Relaxed surfaces of B2O3 (Cc)

Miller indices refer to the conventional cell with roughly a = 7.8 Å, b = 4.5 Å, c = 4.9 Å, beta = 122.1°. A slab's termination, or an adsorbate's site, needn't be the most stable one. Unless it was free, the lattice is the bulk crystal's, which may come from another functional.

A (10-1) slab (20 B and 30 O atoms), relaxed in r2SCAN with the first 20 atoms held:
50
Lattice="4.4891 0 0 0 6.7453 0 0 0 24.013" pbc="T T F"
B 4.053 1.893 10.002
B 2.681 5.265 10.002
O 0.102 3.28 10.31
O 2.143 6.653 10.31
O 3.952 1.135 11.332
O 2.782 4.507 11.332
B 2.508 0.659 11.561
B 4.226 4.031 11.561
O 1.681 1.75 11.776
O 0.563 5.123 11.776
B 0.437 1.676 12.374
B 1.808 5.048 12.374
O 4.387 3.063 12.681
O 2.346 6.436 12.681
O 0.537 0.918 13.703
O 1.707 4.29 13.703
B 1.981 0.442 13.933
B 0.263 3.815 13.933
O 2.808 1.534 14.147
O 3.926 4.906 14.147
O 3.874 1.503 6.74
O 2.859 4.876 6.74
O 1.607 2.146 6.866
O 0.637 5.518 6.866
B 2.608 1.302 7.092
B 4.125 4.674 7.092
B 0.367 2.097 7.517
B 1.877 5.47 7.517
O 2.281 0.154 7.936
O 4.453 3.526 7.936
O 0.539 1.366 8.994
O 1.706 4.739 8.994
B 1.928 0.877 9.21
B 0.317 4.25 9.21
O 2.797 1.966 9.401
O 3.937 5.339 9.401
B 4.053 1.442 14.708
B 2.681 4.814 14.708
O 0.131 2.847 15.07
O 2.114 6.22 15.07
O 3.993 0.635 16.008
O 2.74 4.008 16.008
B 2.516 0.125 16.421
B 4.218 3.498 16.421
O 1.694 1.213 16.803
O 0.551 4.586 16.803
B 0.376 1.403 16.877
B 1.868 4.776 16.877
O 4.246 2.488 17.406
O 2.488 5.861 17.406

A (111) slab (40 B and 60 O atoms), relaxed in r2SCAN with the first 40 atoms held:
100
Lattice="6.5444 0 0 0.0614 9.0814 0 0 0 25.2607" pbc="T T F"
O 4.282 2.763 10.472
O 4.313 7.304 10.472
O 1.122 1.049 10.653
O 1.153 5.589 10.653
B 2.23 0.046 10.832
B 5.574 3.11 10.823
B 2.26 4.586 10.832
B 5.604 7.65 10.823
O 1.777 3.31 11.074
O 1.807 7.851 11.074
O 5.523 4.511 11.422
O 5.554 9.052 11.422
B 0.136 0.887 11.757
B 0.167 5.428 11.757
O 6.074 2.248 11.971
O 6.104 6.788 11.971
O 3.023 0.543 12.052
O 3.053 5.084 12.052
B 4.409 0.096 12.501
B 4.44 4.636 12.501
O 0.786 0.421 12.888
O 0.817 4.961 12.888
O 4.201 3.247 13.069
O 4.232 7.788 13.069
B 2.078 0.767 13.24
B 5.309 2.244 13.248
B 2.109 5.308 13.24
B 5.34 6.785 13.248
O 4.825 0.968 13.49
O 4.856 5.509 13.49
O 2.027 2.169 13.838
O 2.058 6.709 13.838
B 3.215 3.085 14.173
B 3.246 7.626 14.173
O 2.609 4.446 14.387
O 2.639 8.986 14.387
O 6.102 2.742 14.468
O 6.133 7.282 14.468
B 0.944 2.294 14.918
B 0.975 6.834 14.918
O 5.837 4.976 6.55
O 5.824 0.24 6.759
B 0.383 5.608 7.147
O 3.522 5.424 7.233
B 0.301 0.997 7.271
B 4.662 0.043 7.412
O 0.088 2.358 7.374
O 0.252 6.974 7.358
O 3.659 0.915 7.451
B 4.838 5.249 7.46
O 1.395 0.431 7.795
O 1.364 4.931 7.779
O 4.596 3.253 8.227
O 4.641 7.951 8.22
B 5.887 2.875 8.346
B 2.581 5.439 8.263
B 2.58 0.935 8.353
B 5.908 6.981 8.428
O 5.329 5.725 8.693
O 2.407 2.299 9.015
O 2.442 6.851 9.007
B 3.666 3.239 9.308
B 3.644 7.758 9.332
O 3.022 4.575 9.538
O 3.004 0.05 9.582
O 6.502 2.91 9.665
O 6.559 7.498 9.693
B 1.409 2.435 10.078
B 1.408 6.99 10.072
O 3.878 2.717 15.346
O 3.892 7.174 15.308
O 0.729 0.914 15.501
O 0.737 5.46 15.519
B 5.204 7.496 15.606
B 5.177 2.996 15.654
B 1.881 4.43 15.676
B 1.962 8.93 15.74
O 1.313 3.164 15.915
O 1.368 7.693 15.939
B 6.062 0.739 16.124
O 5.346 8.788 16.191
O 5.324 4.263 16.496
O 5.573 1.914 16.739
B 6.398 5.388 16.659
O 2.664 0.348 16.809
O 5.561 6.594 16.797
O 2.615 4.759 16.893
B 3.624 8.932 17.679
B 4.667 4.255 17.803
B 4.544 6.585 17.812
B 1.734 4.583 17.921
O 0.496 5.116 17.883
B 4.807 1.878 17.971
O 3.746 7.609 18.06
O 4.298 0.746 18.441
O 4.505 3.094 18.456
O 4.464 5.411 18.483
O 1.985 3.723 19.002
B 1.196 2.69 19.137
O 0.428 1.74 19.188

A (31-1) slab (20 B and 30 O atoms), relaxed in r2SCAN with the first 17 atoms held:
50
Lattice="4.8523 0 0 -0.5617 6.5202 0 0 0 23.3162" pbc="T T F"
B -0.216 3.476 9.761
O 0.948 2.489 9.918
O 2.596 5.139 9.895
B 1.258 5.791 9.86
O 4.009 3.662 11.133
O 0.938 6.249 11.129
B 1.507 2.487 11.337
B 2.821 4.549 11.261
O 2.764 1.647 11.596
O 1.736 3.803 11.694
B 2.422 0.225 12.03
B 3.896 2.54 12.13
O 0.382 1.888 12.164
O 3.025 5.759 12.188
O 1.795 0.411 13.402
O 3.576 2.998 13.398
B 0.607 1.298 13.53
O 1.694 2.603 5.631
O 2.313 4.857 5.694
B 2.642 3.555 5.883
O 3.864 3.099 6.335
O 2.333 0.471 6.417
B 1.584 1.559 6.5
B 2.49 5.835 6.654
O 0.624 1.814 7.547
B 4.337 2.691 7.519
O 3.359 5.591 7.645
O 3.801 2.995 8.717
O 1.9 0.375 8.962
B 3.679 5.765 9.015
B 0.794 1.163 9.083
O 4.475 0.545 9.443
O 0.143 4.864 9.359
B 3.545 5.758 13.584
O -0.038 4.925 13.894
O 4.363 0.554 13.987
B 4.517 3.513 14.256
O 2.409 5.102 14.399
B 1.108 5.801 14.361
O 0.827 2.545 14.495
O 0.853 6.371 15.631
O 3.818 3.64 15.68
B 2.651 4.61 15.846
B 1.235 2.579 16.001
B 2.538 0.204 16.283
B 3.84 2.388 16.345
O 2.634 1.662 16.4
O 1.599 3.848 16.371
O 2.922 5.831 16.604
O 0.175 1.95 16.735
